Relaxed structures: Zn0.25Mg0.75S0.4375Te0.5625/ZnSe0.1875Te0.8125 on ZnTe(001)

Each layer is strained to the substrate's lattice, and an alloy is one quasirandom cell.

Bulk Zn0.25Mg0.75S0.4375Te0.5625, strained in its (001) plane (12 Mg, 7 S, 9 Te and 4 Zn atoms), relaxed in r2SCAN+rVV10:
32
Lattice="8.6083 0 0 0 8.6083 0 0 0 11.7372" pbc="T T T"
Mg 4.474 4.246 0.539
Mg 4.303 0.059 0.762
Mg 8.397 4.239 0.93
Mg 8.607 0.117 1.149
S 2.271 0.13 2.21
S 6.334 0.121 2.206
Te 2.248 4.223 2.175
S 6.313 4.165 2.186
Mg 6.369 6.431 3.275
Zn 6.278 2.148 3.516
Mg 2.195 6.66 3.506
Zn 2.373 2.032 3.635
Te 8.582 2.073 4.901
S 4.364 2.173 4.97
Te 8.526 6.514 5.005
Te 4.357 6.43 5.124
Zn 4.332 4.105 6.375
Mg 4.477 0.222 6.506
Mg 0.041 4.257 6.568
Mg 8.426 0.03 6.775
Te 2.244 0.03 8.141
S 6.353 0.029 8.091
Te 2.324 4.207 8.116
Te 6.346 4.268 8.07
Mg 6.24 6.653 9.544
Mg 6.256 1.956 9.582
Zn 2.337 2.117 9.718
Mg 2.353 6.43 9.812
Te 0.023 2.102 11.001
S 4.294 2.08 11.052
S 4.389 6.517 11.182
Te 8.524 6.537 11.17

A superlattice of the two layers (18 Mg, 11 S, 5 Se, 32 Te and 30 Zn atoms), relaxed in r2SCAN:
96
Lattice="8.6083 0 0 0 8.6083 0 0 0 35.3638" pbc="T T T"
Mg 8.438 4.116 0.673
Mg 4.459 4.251 0.759
Mg 4.318 0.091 0.946
Mg 8.602 0.215 0.901
S 6.45 0.134 2.2
S 2.174 0.166 2.198
Te 2.132 4.201 2.209
S 6.462 4.162 2.164
Mg 6.485 6.437 3.275
Zn 6.345 2.154 3.535
Mg 2.136 6.682 3.478
Zn 2.316 2.028 3.687
S 4.375 2.153 4.948
Te 8.577 2.072 5.001
Te 4.367 6.421 5.023
Te 8.552 6.532 5.083
Zn 4.333 4.11 6.344
Mg 4.497 0.182 6.485
Mg 0.041 4.277 6.613
Mg 8.427 0.026 6.849
S 6.336 0.009 8.122
Te 2.342 4.215 8.122
Te 6.327 4.277 8.074
Te 2.275 0.026 8.161
Mg 6.261 1.963 9.583
Mg 6.233 6.634 9.587
Zn 2.37 2.123 9.732
Mg 2.36 6.425 9.83
Te 0.031 2.103 11.01
S 4.322 2.088 11.082
S 4.387 6.51 11.217
Te 8.526 6.51 11.196
Mg 4.512 4.246 12.323
Mg 4.304 0.061 12.524
Mg 8.39 4.214 12.718
Mg 8.6 0.111 12.893
Te 2.266 4.214 13.914
S 2.261 0.123 13.952
S 6.335 0.111 13.965
S 6.316 4.171 14.01
Mg 6.35 6.465 15.09
Mg 2.229 6.645 15.229
Zn 6.239 2.095 15.323
Zn 2.369 2.032 15.38
Te 8.596 2.106 16.651
Te 8.567 6.497 16.74
S 4.309 2.092 16.768
Te 4.328 6.477 16.933
Zn 4.289 4.071 18.134
Zn 8.586 4.273 18.147
Zn 4.238 0.189 18.248
Zn 0.054 0.03 18.269
Se 2.141 0.067 19.649
Te 6.457 0.071 19.715
Te 2.131 4.243 19.651
Te 6.448 4.231 19.694
Zn 2.159 6.56 20.996
Zn 6.436 6.462 21.12
Zn 2.042 2.06 21.159
Zn 6.571 2.142 21.318
Te 4.261 2.125 22.638
Te 0.033 6.481 22.58
Te 4.258 6.493 22.605
Se 0.047 2.117 22.67
Zn 0.027 4.226 24.019
Zn 0.086 0.067 24.112
Zn 4.276 4.313 24.083
Zn 4.209 0.003 24.187
Se 2.133 0.011 25.569
Te 6.468 0.012 25.577
Te 2.135 4.298 25.588
Te 6.468 4.297 25.571
Zn 2.149 2.05 27.005
Zn 2.146 6.561 26.99
Zn 6.453 2.144 27.118
Zn 6.458 6.47 27.101
Te 0.037 2.127 28.587
Te 4.261 2.126 28.597
Te 0.037 6.494 28.565
Te 4.262 6.49 28.586
Zn 0.028 4.326 30.047
Zn 4.269 4.305 30.09
Zn 0.101 8.6 30.143
Zn 4.185 0.008 30.18
Te 6.47 8.606 31.543
Se 2.118 0.002 31.615
Te 2.123 4.319 31.63
Te 6.476 4.321 31.573
Zn 2.049 2.06 33.052
Zn 6.547 2.126 33.06
Zn 6.47 6.499 33.093
Zn 2.119 6.566 33.07
Te 4.304 2.105 34.453
Se 8.592 2.088 34.479
Te 4.301 6.526 34.586
Te 8.595 6.526 34.655
